Relaxed point defects in Ba5Nb2O11 (C2/c)

Each is one defect in a periodic cell, named by the atoms that it adds and removes. Nearby atoms may have rearranged, and its site needn't be the most stable one. Unless it was free, the lattice is the bulk crystal's, which may come from another functional.

One Ba vacancy (Ba29Nb12O66, charge -2), loosely relaxed in r2SCAN:
107
Lattice="0 -10.4596 0 9.1152 -5.2298 0.0353 -0.5284 0 18.3632" pbc="T T T"
O 3.82 -10.258 0.015
O 0.598 -4.745 0.014
O 6.729 -4.889 0.058
Ba 8.983 -13.962 0.43
Ba 6.025 -8.723 0.387
Ba 2.977 -3.507 0.375
O 1.765 -7.841 1.888
O 4.786 -13.075 1.955
O 7.795 -7.808 1.998
O 0.144 -10.554 2.167
O 6.117 -10.526 2.235
O 3.111 -5.312 2.224
O 4.569 -7.781 2.33
O 1.527 -2.589 2.341
O 7.633 -12.971 2.374
Ba 2.96 -10.466 2.556
Ba 9.016 -10.442 2.6
Ba 5.961 -5.248 2.6
Nb 6.033 -12.212 3.135
Nb 2.973 -7.001 3.113
Nb -0.029 -1.739 3.115
O 1.543 -6.279 4.422
O 4.56 -11.491 4.463
O 7.648 -6.223 4.455
O 5.964 -13.761 4.583
Ba 5.944 -8.752 4.611
O 2.97 -8.536 4.591
Ba 2.91 -3.516 4.618
O -0.119 -3.323 4.588
O 7.248 -11.377 4.696
O 4.263 -6.194 4.696
O 1.225 -1.002 4.691
Ba 8.919 -13.956 4.816
Nb 5.838 -12.174 6.085
Nb 2.862 -6.967 6.071
Nb 8.899 -6.999 6.099
Ba 2.812 -10.45 6.692
Ba -0.185 -5.307 6.659
Ba 5.953 -5.179 6.684
O 1.311 -7.77 6.827
O 7.31 -7.781 6.836
O 4.325 -13.044 6.88
O 8.75 -5.301 6.917
O 2.662 -5.242 6.863
O 5.683 -10.489 6.962
O 7.212 -12.966 7.09
O 1.085 -2.521 7.228
O 4.121 -7.757 7.254
Ba 5.931 -8.661 8.863
Ba 2.813 -3.561 8.852
O 3.383 -11.002 9.235
O 2.151 -10.129 9.225
O 8.142 -10.135 9.18
O 6.275 -5.781 9.242
O 0.455 -5.36 9.224
O 5.325 -4.625 9.18
Ba 5.956 -12.291 9.517
Ba 2.293 -7.289 9.457
Ba -0.226 -1.228 9.456
O 4.346 -7.962 11.178
O 1.373 -2.641 11.19
O 2.826 -5.162 11.326
O 7.383 -13.111 11.449
O 5.913 -10.381 11.422
O 7.224 -7.796 11.446
O 4.249 -2.658 11.501
O -0.13 -10.421 11.632
Ba 8.744 -10.416 11.748
O 1.199 -7.809 11.679
Ba 5.693 -5.215 11.739
Ba 2.748 -10.505 11.762
Nb 5.736 -8.68 12.266
Nb 2.695 -3.507 12.251
Nb -0.331 -8.694 12.376
O 1.298 -4.255 13.638
Ba 5.725 -12.195 13.743
O 4.357 -9.496 13.676
O 7.387 -14.744 13.793
O 5.603 -7.143 13.779
Ba 2.671 -6.933 13.764
Ba 8.714 -6.949 13.781
O 2.641 -1.935 13.794
O 8.672 -12.369 13.917
O 7.065 -9.378 13.867
O 3.98 -4.261 13.859
O 0.987 -9.387 13.999
Nb 5.603 -8.711 15.233
Nb 2.572 -3.495 15.224
Nb 8.656 -13.931 15.355
Ba 2.622 -10.483 15.81
Ba -0.449 -5.202 15.8
Ba 5.661 -5.206 15.822
O 1.018 -2.692 16.028
O 7.061 -13.171 16.141
O 5.542 -10.422 16.077
O 4.033 -7.972 16.08
O 2.417 -5.199 16.096
O 8.556 -15.626 16.239
O 6.887 -7.862 16.384
O 3.884 -2.732 16.389
O 0.766 -7.87 16.539
Ba 5.59 -12.137 18.011
Ba 2.617 -6.931 18.005
Ba -0.435 -1.755 18.001
O 2.033 -11.075 18.345
O 7.86 -10.68 18.374
O 4.916 -5.654 18.362

One Nb vacancy (Ba30Nb11O66, charge -1, atomic moments summing to 1.7 μB), loosely relaxed in r2SCAN:
107
Lattice="0 -10.4596 0 9.1152 -5.2298 0.0353 -0.5284 0 18.3632" pbc="T T T"
O 5.529 -5.845 0.032
Ba 9.049 -13.989 0.106
O 2.52 -11.017 0.051
O 8.373 -10.63 0.053
O 3.77 -10.176 0.054
O 6.839 -5.104 0.08
O 0.612 -4.753 0.055
Ba 6.023 -8.713 0.373
Ba 2.941 -3.484 0.387
O 1.652 -7.724 1.938
O 4.723 -13.022 2.031
O 7.741 -7.77 2.066
O 0.115 -10.516 2.197
O 7.565 -13 2.283
O 6.139 -10.491 2.333
O 4.522 -7.823 2.336
O 3.203 -5.274 2.253
O 1.514 -2.582 2.39
Ba 2.992 -10.464 2.569
Ba 9.016 -10.437 2.598
Ba 5.998 -5.242 2.568
Nb 6.045 -12.212 3.141
Nb 2.969 -6.975 3.084
Nb -0.034 -1.715 3.109
O 4.602 -11.472 4.544
Ba -0.1 -8.73 4.477
O 7.651 -6.151 4.53
O 1.648 -6.112 4.457
O 5.982 -13.76 4.643
Ba 5.97 -8.725 4.585
O 2.879 -8.52 4.556
O 8.929 -8.498 4.644
Ba 2.933 -3.502 4.608
O 1.193 -0.926 4.72
O 7.331 -11.48 4.75
O 4.333 -6.279 4.75
Nb 2.892 -6.972 6.047
Nb 5.903 -12.213 6.11
Nb 8.861 -6.901 6.096
Ba 2.896 -10.49 6.64
Ba -0.121 -5.18 6.588
O 1.217 -7.698 6.665
Ba 5.897 -5.171 6.724
O 4.356 -13.021 6.943
O 7.33 -7.722 6.939
O 5.771 -10.509 6.972
O 2.838 -5.311 6.996
O 8.734 -5.269 7.095
O 1.098 -2.55 7.093
O 4.022 -7.952 7.246
O 7.167 -12.991 7.325
Ba 5.925 -8.794 8.849
Ba 0.094 -8.495 8.752
Ba 2.656 -3.419 8.861
O 1.96 -10.478 9.177
O 8.571 -9.751 9.211
O 0.588 -5.509 9.163
O 3.348 -11.042 9.259
O 5.797 -6.005 9.298
O 5.092 -4.714 9.269
Ba 5.645 -12.294 9.588
Ba 8.745 -6.881 9.573
Ba 3.079 -6.727 9.576
O 8.105 -15.03 10.875
O 7.452 -13.853 10.873
O 4.396 -8.244 11.159
O 6.233 -10.457 11.339
O 1.338 -7.728 11.292
O 1.369 -2.494 11.282
O 7.206 -7.692 11.525
O 2.801 -5.071 11.485
O 4.275 -13.061 11.6
Ba 2.586 -10.281 11.83
Ba -0.189 -5.381 11.789
Ba 5.667 -5.247 11.963
Nb 5.85 -8.826 12.292
Nb 2.694 -3.364 12.373
O 4.483 -9.687 13.634
O 1.328 -4.275 13.717
O 5.457 -7.229 13.76
O 2.542 -1.891 13.849
O 8.513 -12.272 13.881
O 1.115 -9.37 13.862
O 7.127 -9.339 13.869
Ba 2.529 -6.982 13.891
O 7.305 -4.498 13.885
O 4.01 -4.124 13.934
Ba 5.684 -12.198 13.95
Ba 8.673 -6.99 13.982
Nb 8.643 -13.96 14.895
Nb 5.572 -8.706 15.23
Nb 2.565 -3.497 15.302
Ba 8.638 -10.541 15.875
Ba 2.479 -10.439 15.868
Ba 5.688 -5.173 15.881
O -0.355 -10.373 16.133
O 5.614 -10.407 16.11
O 3.99 -8.041 16.062
O 0.99 -2.757 16.105
O 7.11 -13.243 16.165
O 2.536 -5.183 16.176
O 0.809 -7.821 16.281
O 6.872 -7.8 16.303
O 3.852 -2.641 16.432
Ba 2.552 -7.005 17.942
Ba 5.63 -12.138 17.993
Ba -0.488 -1.708 17.958

One Nb vacancy (Ba30Nb11O66, charge -5), loosely relaxed in r2SCAN:
107
Lattice="0 -10.4596 0 9.1152 -5.2298 0.0353 -0.5284 0 18.3632" pbc="T T T"
O 8.325 -10.47 0.046
Ba 9.008 -13.953 0.146
O 2.539 -10.997 0.07
O 3.751 -10.108 0.072
O 5.488 -5.812 0.071
O 6.805 -5.09 0.112
O 0.584 -4.648 0.08
Ba 6.007 -8.675 0.336
Ba 2.941 -3.47 0.341
O 4.779 -13.047 1.934
O 1.659 -7.709 1.935
O 7.727 -7.719 2.021
O 7.614 -12.913 2.301
O 6.113 -10.457 2.312
O 0.058 -10.448 2.26
O 3.107 -5.226 2.304
O 1.525 -2.479 2.345
O 4.51 -7.78 2.358
Ba 2.942 -10.428 2.569
Ba 8.994 -10.445 2.588
Ba 5.974 -5.24 2.584
Nb 6.023 -12.195 3.099
Nb 2.954 -6.953 3.11
Nb -0.055 -1.703 3.093
O 4.563 -11.489 4.457
O 8.946 -8.524 4.538
O 1.535 -6.196 4.502
O 7.61 -6.196 4.535
O 6.016 -13.758 4.556
Ba 5.93 -8.739 4.625
O 2.825 -8.522 4.553
Ba 2.834 -3.502 4.648
Ba 8.957 -13.956 4.65
O 7.287 -11.42 4.717
O 4.249 -6.229 4.727
O 1.165 -0.91 4.705
Nb 5.902 -12.219 6.074
Nb 2.793 -6.983 6.086
Nb 8.863 -6.955 6.093
Ba 2.849 -10.456 6.644
Ba -0.164 -5.225 6.678
Ba 5.879 -5.194 6.697
O 4.337 -2.631 6.776
O 5.719 -10.523 6.917
O 7.352 -7.878 6.851
O 1.255 -7.793 6.881
O 1.162 -2.665 6.924
O 2.755 -5.304 6.976
O 4.103 -7.933 7.099
O 8.723 -5.369 7.105
O 7.204 -13.032 7.179
Ba 5.832 -8.745 8.845
Ba 2.82 -3.256 8.845
O 3.481 -11.029 9.143
O 1.987 -10.931 9.075
O 5.112 -4.693 9.148
O 8.169 -10.085 9.22
O 5.819 -6.015 9.194
O 0.557 -4.932 9.166
Ba -0.089 -8.844 9.358
Ba 5.814 -12.14 9.597
Ba 8.82 -7.266 9.612
Ba 3.024 -6.66 9.588
O 7.362 -13.177 10.997
O 4.328 -8.363 11.055
O 1.444 -7.745 11.084
O -0.234 -0.251 11.198
O 1.359 -2.914 11.318
O 7.083 -7.779 11.429
O 4.22 -13 11.496
O 6.143 -10.486 11.55
O 3.193 -5.2 11.624
Ba 2.325 -10.244 11.729
Ba -0.269 -5.799 11.708
Ba 6.24 -4.966 11.709
Nb 5.715 -8.792 12.278
Nb 2.829 -3.491 12.359
Ba -0.359 -1.718 13.54
O 4.402 -9.628 13.696
O 5.438 -7.179 13.723
Ba 2.65 -6.998 13.67
Ba 5.712 -12.128 13.804
O 1.472 -4.458 13.786
O 2.464 -1.916 13.798
O 7.107 -9.243 13.938
O 8.438 -12.252 14.035
O 1.164 -9.257 14.032
O 7.399 -4.561 14.03
O 4.13 -3.959 14.011
Nb 8.671 -13.936 15.01
Nb 5.599 -8.642 15.215
Nb 2.545 -3.45 15.275
Ba 2.546 -10.446 15.843
Ba -0.436 -5.228 15.829
Ba 5.657 -5.149 15.87
O 3.967 -7.985 16.043
O 0.938 -2.723 16.042
O 5.614 -10.332 16.139
O 7.027 -13.282 16.252
O -0.252 -10.259 16.32
O 2.606 -5.059 16.32
O 0.706 -7.66 16.442
O 6.78 -7.71 16.412
O 3.755 -2.504 16.475
Ba 5.619 -12.103 17.94
Ba 2.55 -6.994 17.921
Ba -0.476 -1.692 17.919

One Nb vacancy (Ba30Nb11O66, charge -2, atomic moments summing to 0.9 μB), loosely relaxed in r2SCAN:
107
Lattice="0 -10.4596 0 9.1152 -5.2298 0.0353 -0.5284 0 18.3632" pbc="T T T"
O 5.511 -5.858 0.038
Ba 9.027 -13.999 0.121
O 2.533 -11.047 0.066
O 8.345 -10.59 0.053
O 3.776 -10.2 0.067
O 6.823 -5.126 0.09
O 0.588 -4.726 0.062
Ba 6.013 -8.721 0.371
Ba 2.934 -3.49 0.386
O 1.655 -7.744 1.931
O 4.74 -13.049 2.027
O 7.742 -7.78 2.068
O 0.104 -10.511 2.204
O 3.184 -5.276 2.248
O 7.581 -12.98 2.302
O 6.122 -10.491 2.339
O 4.524 -7.819 2.34
O 1.523 -2.561 2.392
Ba 2.983 -10.455 2.58
Ba 9.006 -10.438 2.599
Ba 5.983 -5.244 2.576
Nb 6.04 -12.213 3.149
Nb 2.961 -6.978 3.082
Nb -0.037 -1.717 3.113
O 1.615 -6.139 4.441
O 4.579 -11.5 4.53
Ba -0.108 -8.731 4.51
O 7.637 -6.162 4.522
Ba 5.953 -8.716 4.594
O 2.894 -8.519 4.557
O 8.95 -8.495 4.633
Ba 2.915 -3.504 4.624
O 6.01 -13.758 4.65
O 4.308 -6.256 4.738
O 1.184 -0.904 4.72
O 7.309 -11.444 4.754
Nb 5.9 -12.208 6.118
Nb 2.877 -6.966 6.05
Nb 8.858 -6.882 6.102
Ba 2.891 -10.479 6.644
Ba -0.133 -5.171 6.582
O 1.232 -7.721 6.682
Ba 5.886 -5.168 6.726
O 4.359 -13.046 6.93
O 7.322 -7.729 6.907
O 2.792 -5.281 6.944
O 5.717 -10.497 6.954
O 8.716 -5.253 7.091
O 1.102 -2.537 7.076
O 4.05 -7.914 7.223
O 7.184 -12.94 7.327
Ba 5.944 -8.795 8.836
Ba 0.119 -8.454 8.847
Ba 2.638 -3.419 8.854
O 1.94 -10.55 9.134
O 0.597 -5.441 9.112
O 8.553 -9.712 9.202
O 5.104 -4.729 9.249
O 3.34 -11.068 9.253
O 5.902 -5.971 9.288
Ba 5.646 -12.309 9.598
Ba 8.735 -6.837 9.593
Ba 3.087 -6.723 9.615
O 8.155 -14.967 10.923
O 7.402 -13.816 10.868
O 4.481 -8.279 11.116
O 1.427 -7.789 11.11
O 6.309 -10.481 11.333
O 1.381 -2.423 11.282
O 2.813 -5.004 11.47
O 4.306 -13.056 11.621
O 7.243 -7.666 11.569
Ba -0.098 -5.582 11.731
Ba 2.493 -10.128 11.775
Ba 5.707 -5.228 11.946
Nb 5.906 -8.859 12.279
Nb 2.694 -3.306 12.362
O 4.499 -9.688 13.596
O 1.333 -4.28 13.696
O 5.445 -7.225 13.762
Ba 2.547 -6.98 13.83
O 8.512 -12.289 13.922
Ba 5.69 -12.2 13.943
O 7.136 -9.334 13.891
O 7.325 -4.53 13.917
O 4.021 -4.125 13.941
O 2.542 -1.9 13.875
O 1.142 -9.365 13.96
Ba 8.682 -7.012 13.972
Nb 8.648 -13.98 14.934
Nb 5.551 -8.703 15.21
Nb 2.565 -3.53 15.292
Ba 2.49 -10.487 15.877
Ba 8.64 -10.543 15.879
Ba 5.679 -5.179 15.885
O 3.954 -8.066 16.048
O 5.583 -10.41 16.103
O 0.99 -2.778 16.115
O 7.072 -13.269 16.185
O -0.371 -10.387 16.188
O 2.515 -5.218 16.163
O 0.764 -7.805 16.346
O 6.839 -7.81 16.323
O 3.836 -2.682 16.461
Ba 2.54 -7.021 17.943
Ba 5.619 -12.141 17.986
Ba -0.498 -1.731 17.963

One Nb vacancy (Ba30Nb11O66, charge -4, atomic moments summing to 0.9 μB), loosely relaxed in r2SCAN:
107
Lattice="0 -10.4596 0 9.1152 -5.2298 0.0353 -0.5284 0 18.3632" pbc="T T T"
Ba 9.006 -13.958 0.132
O 2.571 -11.052 0.064
O 8.336 -10.525 0.053
O 3.777 -10.158 0.071
O 5.496 -5.822 0.06
O 6.809 -5.094 0.108
O 0.59 -4.691 0.081
Ba 6.014 -8.692 0.349
Ba 2.938 -3.494 0.355
O 1.635 -7.688 1.93
O 4.741 -13.022 1.969
O 7.71 -7.718 2.036
O 0.111 -10.481 2.22
O 7.582 -12.978 2.305
O 6.153 -10.477 2.319
O 3.175 -5.253 2.29
O 4.487 -7.84 2.351
O 1.501 -2.554 2.357
Ba 2.96 -10.45 2.565
Ba 8.992 -10.452 2.594
Ba 5.977 -5.241 2.58
Nb 6.023 -12.205 3.116
Nb 2.952 -6.967 3.102
Nb -0.051 -1.71 3.093
O 4.597 -11.447 4.48
O 2.763 -8.526 4.549
O 7.641 -6.151 4.521
O 1.587 -6.128 4.48
Ba 8.971 -13.964 4.614
O 5.958 -13.766 4.584
Ba 5.945 -8.746 4.606
O 8.885 -8.527 4.564
Ba 2.862 -3.508 4.636
O 7.318 -11.483 4.736
O 4.288 -6.305 4.734
O 1.195 -0.965 4.694
Nb 5.91 -12.23 6.092
Nb 2.801 -6.979 6.069
Nb 8.862 -6.956 6.084
Ba 2.883 -10.491 6.619
Ba -0.158 -5.205 6.675
Ba 5.882 -5.201 6.699
O 4.313 -13.035 6.809
O 1.192 -7.694 6.828
O 5.769 -10.53 6.936
O 7.318 -7.797 6.875
O 2.817 -5.302 6.968
O 1.123 -2.678 6.952
O 4.028 -7.99 7.127
O 8.767 -5.341 7.068
O 7.171 -13.061 7.237
Ba 5.819 -8.77 8.835
Ba 2.79 -3.255 8.855
O 1.989 -10.921 9.057
Ba -0.034 -8.768 9.097
O 3.48 -11.011 9.193
O 8.181 -10.023 9.23
O 5.812 -6.027 9.201
O 0.567 -4.83 9.191
O 5.124 -4.695 9.177
Ba 5.813 -12.224 9.642
Ba 8.778 -7.201 9.618
Ba 3.064 -6.651 9.56
O 7.431 -13.374 10.97
O 1.434 -7.762 10.967
O 4.386 -8.325 11.084
O 8.691 -5.2 11.113
O 1.377 -2.575 11.366
O 4.282 -13.056 11.545
O 6.215 -10.504 11.519
O 7.145 -7.741 11.516
O 2.939 -5.102 11.542
Ba 2.298 -10.136 11.717
Ba -0.176 -5.808 11.698
Ba 6.085 -5.053 11.766
Nb 5.77 -8.826 12.291
Nb 2.767 -3.401 12.364
O 4.441 -9.642 13.673
O 5.433 -7.178 13.743
Ba -0.381 -1.751 13.702
Ba 2.671 -6.926 13.773
O 1.397 -4.362 13.752
Ba 5.696 -12.145 13.86
O 2.515 -1.895 13.862
O 8.444 -12.256 14.008
O 1.187 -9.225 14.018
O 7.115 -9.249 13.95
O 7.399 -4.565 14.007
O 4.08 -4.04 13.968
Nb 8.673 -13.94 14.989
Nb 5.595 -8.644 15.225
Nb 2.548 -3.47 15.282
Ba 2.544 -10.448 15.85
Ba -0.448 -5.251 15.84
Ba 5.663 -5.143 15.878
O 5.604 -10.341 16.143
O 3.962 -8.004 16.052
O 0.949 -2.754 16.079
O 7.04 -13.275 16.231
O 2.583 -5.136 16.23
O -0.255 -10.3 16.273
O 0.719 -7.693 16.427
O 6.801 -7.717 16.396
O 3.789 -2.588 16.48
Ba 2.55 -6.992 17.93
Ba -0.471 -1.698 17.94
Ba 5.61 -12.109 17.961

One O vacancy (Ba30Nb12O65, charge +2), loosely relaxed in r2SCAN:
107
Lattice="0 -10.4596 0 9.1152 -5.2298 0.0353 -0.5284 0 18.3632" pbc="T T T"
O 3.745 -10.194 0.017
O 0.766 -5.076 0.014
Ba 5.985 -8.659 0.412
Ba 2.899 -3.441 0.412
Ba 9.017 -13.87 0.499
O 7.839 -7.825 1.941
O 4.745 -13.032 1.97
O 1.72 -7.807 2.005
O 0.102 -10.519 2.216
O 6.16 -10.527 2.205
O 3.164 -5.295 2.205
O 7.572 -13.024 2.387
O 4.556 -7.783 2.366
O 1.518 -2.57 2.367
Ba 2.934 -10.427 2.58
Ba 9.008 -10.436 2.595
Ba 5.988 -5.195 2.57
Nb 6.005 -12.184 3.141
Nb 2.995 -6.947 3.142
Nb -0.059 -1.733 3.111
O 4.575 -11.431 4.469
O 1.578 -6.183 4.465
O 7.621 -6.228 4.456
Ba 8.98 -13.962 4.619
O 5.911 -13.736 4.616
Ba 5.947 -8.721 4.607
O 2.922 -8.509 4.628
O 8.949 -8.523 4.647
Ba 2.908 -3.504 4.592
O 7.254 -11.403 4.719
O 4.259 -6.207 4.742
O 1.208 -1.005 4.71
Nb 5.825 -12.165 6.069
Nb 2.849 -6.962 6.086
Nb 8.888 -6.979 6.092
Ba 2.829 -10.44 6.616
Ba -0.167 -5.245 6.608
Ba 5.911 -5.187 6.646
O 1.257 -7.76 6.829
O 4.284 -12.986 6.876
O 7.288 -7.704 6.889
O 8.759 -5.246 6.891
O 5.669 -10.485 6.973
O 2.677 -5.273 6.971
O 7.148 -12.971 7.179
O 4.081 -7.758 7.312
O 1.002 -2.561 7.273
Ba -0.237 -8.688 8.68
Ba 5.941 -8.699 8.804
Ba 2.841 -3.487 8.798
O 3.221 -11.012 9.182
O 8.105 -10.266 9.196
O 1.973 -10.173 9.177
O 0.283 -5.791 9.22
O 5.324 -4.618 9.222
O 6.605 -5.4 9.266
Ba 5.712 -12.153 9.502
Ba 2.638 -6.975 9.56
Ba 8.83 -6.817 9.608
O 7.534 -13.136 11.097
O 4.45 -7.88 11.154
O 1.32 -2.778 11.189
O 2.88 -5.182 11.443
O 5.804 -10.429 11.475
O 7.286 -7.941 11.463
O 4.202 -2.606 11.518
O 1.324 -8.033 11.627
Ba 2.753 -10.489 11.667
Ba 8.738 -10.378 11.731
O -0.057 -10.469 11.785
Ba 5.692 -5.215 11.752
Nb 8.745 -13.891 12.266
Nb 5.729 -8.709 12.293
Nb 2.694 -3.487 12.304
O 7.419 -14.547 13.713
O 4.272 -9.429 13.689
O 1.296 -4.255 13.696
Ba 5.464 -12.115 13.844
O -0.015 -7.402 13.833
O 5.69 -7.156 13.767
Ba 8.654 -7.133 13.82
Ba 2.749 -6.821 13.768
O 2.558 -1.88 13.795
O 7.016 -9.506 13.875
O 4 -4.174 13.877
Nb 5.604 -8.715 15.26
Nb 2.548 -3.435 15.274
Nb 8.508 -13.887 15.366
O -0.286 -10.462 15.772
Ba 5.522 -5.268 15.849
Ba -0.422 -5.175 15.85
Ba 2.595 -10.4 15.882
O 5.521 -10.411 16.115
O 4.076 -7.899 16.082
O 2.587 -5.151 16.12
O 0.971 -2.78 16.128
O 7.023 -13.229 16.238
O 6.953 -7.886 16.328
O 3.853 -2.551 16.341
O 0.837 -7.955 16.356
Ba 2.553 -6.899 18.037
Ba -0.504 -1.589 17.979
Ba 5.543 -12.086 18.098
O 1.907 -10.928 18.349
O 6.351 -5.022 18.348
O 8.048 -11.042 18.362
O 5.08 -5.819 18.362

One O vacancy (Ba30Nb12O65, charge -2), loosely relaxed in r2SCAN:
107
Lattice="0 -10.4596 0 9.1152 -5.2298 0.0353 -0.5284 0 18.3632" pbc="T T T"
O 4.614 -5.765 0.04
O 0.67 -5.547 0.005
O 8.287 -10.758 0.062
Ba 6.03 -8.457 0.375
Ba 2.98 -3.738 0.353
Ba 8.854 -13.571 0.499
O 7.924 -7.819 1.935
O 4.898 -13.211 1.989
O 1.812 -7.943 2.071
O 0.22 -10.472 2.209
O 6.028 -10.537 2.213
Ba 6.041 -5.255 2.175
O 1.614 -2.508 2.331
Ba 3.009 -10.43 2.5
O 4.628 -7.723 2.451
O 2.882 -5.234 2.463
O 7.703 -12.863 2.626
Ba 9.026 -10.401 2.628
Nb 0.033 -1.686 3.063
Nb 5.996 -12.19 3.17
Nb 3.013 -6.969 3.171
O 7.651 -6.27 4.413
O 4.518 -11.544 4.484
Ba -0.065 -8.771 4.598
Ba 5.932 -8.708 4.626
O 1.469 -6.38 4.558
Ba 2.929 -3.496 4.606
O -0.027 -3.291 4.59
O 6.055 -13.705 4.71
O 2.998 -8.55 4.696
O 1.225 -0.926 4.698
O 7.163 -11.227 4.789
O 4.208 -6.182 4.782
Nb 8.899 -6.966 6.045
Nb 5.87 -12.16 6.117
Nb 2.814 -6.997 6.111
Ba -0.149 -5.23 6.611
Ba 5.881 -5.211 6.6
Ba 2.829 -10.483 6.666
O 7.344 -7.78 6.839
O 4.359 -13.046 6.929
O 2.647 -5.266 6.926
O 8.701 -5.252 6.891
O 5.561 -10.475 7.01
O 1.309 -7.817 7.01
O 1.099 -2.483 7.18
O 7.227 -12.807 7.294
O 4.133 -7.711 7.313
Ba 5.941 -8.686 8.818
Ba 2.785 -3.545 8.814
Ba 8.825 -14.03 8.879
O 3.148 -11.112 9.243
O 1.937 -10.23 9.189
O 8.35 -9.814 9.175
O 6.52 -5.542 9.184
O 0.479 -5.416 9.188
O 5.259 -4.721 9.175
Ba 2.619 -6.992 9.545
Ba 5.653 -12.223 9.557
Ba 8.822 -6.93 9.584
O 7.423 -13.248 11.124
O 4.323 -8.112 11.094
O 1.312 -2.751 11.217
O 6.013 -10.437 11.362
O 7.148 -7.794 11.429
O 2.903 -5.185 11.364
O -0.231 -10.441 11.55
O 1.117 -7.843 11.496
O 4.201 -2.601 11.516
Ba 8.736 -10.482 11.738
Ba 2.585 -10.472 11.763
Ba 5.767 -5.246 11.759
Nb 5.7 -8.784 12.253
Nb 2.713 -3.518 12.29
Nb 8.71 -13.918 12.417
O 4.384 -9.612 13.599
O 1.243 -4.301 13.617
O 7.325 -14.701 13.748
O 5.49 -7.187 13.701
Ba 8.69 -7.032 13.682
Ba 2.648 -6.931 13.704
O 8.497 -12.372 13.755
Ba 5.669 -12.296 13.828
O 7.081 -9.314 13.816
O 3.922 -4.271 13.836
O 2.543 -1.969 13.755
O 1.003 -9.378 13.937
Nb 5.626 -8.625 15.199
Nb 2.458 -3.571 15.219
Nb 8.649 -13.996 15.354
Ba 2.711 -10.537 15.714
Ba 8.529 -10.494 15.82
O 5.603 -10.38 15.991
O 3.983 -7.989 15.958
O 2.235 -5.272 16.022
O 0.977 -2.656 16.02
O 7.226 -13.106 16.264
O 6.889 -7.756 16.326
Ba 5.454 -5.223 16.258
O 3.898 -2.836 16.265
O 0.549 -9.453 16.776
Ba 2.282 -7.275 17.831
Ba 5.341 -11.98 18.003
Ba -0.316 -1.333 17.955
O 2.633 -11.343 18.336
O 3.384 -10.048 18.313
O 6.882 -5.051 18.346

One O vacancy (Ba30Nb12O65, charge +1, atomic moments summing to 0.6 μB), loosely relaxed in r2SCAN:
107
Lattice="0 -10.4596 0 9.1152 -5.2298 0.0353 -0.5284 0 18.3632" pbc="T T T"
O 3.747 -10.18 0.02
O 0.792 -5.106 0.017
Ba 9.04 -13.885 0.444
Ba 5.981 -8.667 0.399
Ba 2.91 -3.445 0.397
O 4.759 -13.036 1.956
O 1.726 -7.811 1.996
O 7.826 -7.821 1.959
O 0.107 -10.516 2.217
O 6.176 -10.53 2.205
O 3.165 -5.29 2.227
O 7.589 -13.032 2.372
O 4.561 -7.784 2.371
O 1.517 -2.572 2.363
Ba 2.943 -10.432 2.576
Ba 9.02 -10.441 2.591
Ba 5.993 -5.204 2.564
Nb 6.023 -12.196 3.127
Nb 2.995 -6.954 3.144
Nb -0.055 -1.731 3.111
O 4.584 -11.439 4.457
O 1.567 -6.201 4.467
O 7.629 -6.221 4.462
Ba 8.979 -13.965 4.627
O 5.918 -13.745 4.604
Ba 5.954 -8.732 4.601
O 2.921 -8.516 4.632
O 8.951 -8.527 4.646
Ba 2.907 -3.511 4.593
O 7.264 -11.413 4.714
O 1.215 -1.014 4.715
O 4.253 -6.214 4.751
Nb 5.822 -12.168 6.064
Nb 2.838 -6.969 6.099
Nb 8.894 -6.987 6.099
Ba 2.822 -10.439 6.635
Ba -0.176 -5.255 6.618
Ba 5.916 -5.194 6.638
O 1.253 -7.776 6.845
O 4.276 -12.987 6.86
O 7.287 -7.715 6.88
O 8.773 -5.257 6.907
O 5.672 -10.485 6.956
O 2.657 -5.272 6.964
O 7.148 -12.983 7.168
O 4.077 -7.755 7.32
O 1.007 -2.577 7.273
Ba 8.84 -13.93 8.768
Ba 5.935 -8.708 8.814
Ba 2.858 -3.497 8.811
O 3.228 -10.989 9.195
O 8.074 -10.315 9.197
O 1.994 -10.127 9.192
O 0.255 -5.834 9.221
O 6.607 -5.393 9.242
O 5.335 -4.598 9.198
Ba 5.731 -12.16 9.549
Ba 2.607 -7.014 9.598
Ba 8.835 -6.828 9.624
O 4.47 -7.869 11.122
O 7.494 -13.123 11.204
O 1.339 -2.779 11.173
O 2.874 -5.186 11.43
O 5.795 -10.408 11.472
O 7.284 -7.928 11.454
O 4.198 -2.618 11.516
O -0.086 -10.477 11.7
Ba 2.743 -10.496 11.71
O 1.346 -8.029 11.718
Ba 8.717 -10.419 11.768
Ba 5.702 -5.203 11.751
Nb -0.349 -8.696 12.314
Nb 5.727 -8.688 12.295
Nb 2.69 -3.501 12.307
O 7.331 -14.62 13.718
O 4.284 -9.417 13.689
O 1.295 -4.249 13.694
Ba 5.606 -12.157 13.805
O -0.334 -7.158 13.801
O 5.669 -7.139 13.767
Ba 8.66 -7.064 13.825
Ba 2.683 -6.839 13.83
O 2.557 -1.888 13.798
O 7.018 -9.457 13.867
O 3.993 -4.174 13.881
Nb 8.576 -13.887 15.284
Nb 5.6 -8.707 15.254
Nb 2.559 -3.429 15.271
Ba -0.442 -5.175 15.82
Ba 5.584 -5.229 15.822
O -0.338 -10.444 15.884
Ba 2.587 -10.408 15.856
O 5.531 -10.402 16.111
O 4.087 -7.898 16.103
O 2.568 -5.142 16.126
O 0.985 -2.763 16.128
O 7.054 -13.196 16.16
O 0.951 -7.949 16.215
O 6.95 -7.885 16.337
O 3.853 -2.57 16.372
Ba 5.585 -12.109 18.049
Ba 2.559 -6.899 18.01
Ba -0.5 -1.594 17.965
O 8.066 -11.057 18.367
O 1.911 -10.916 18.356
O 5.076 -5.798 18.357
O 6.343 -4.993 18.366
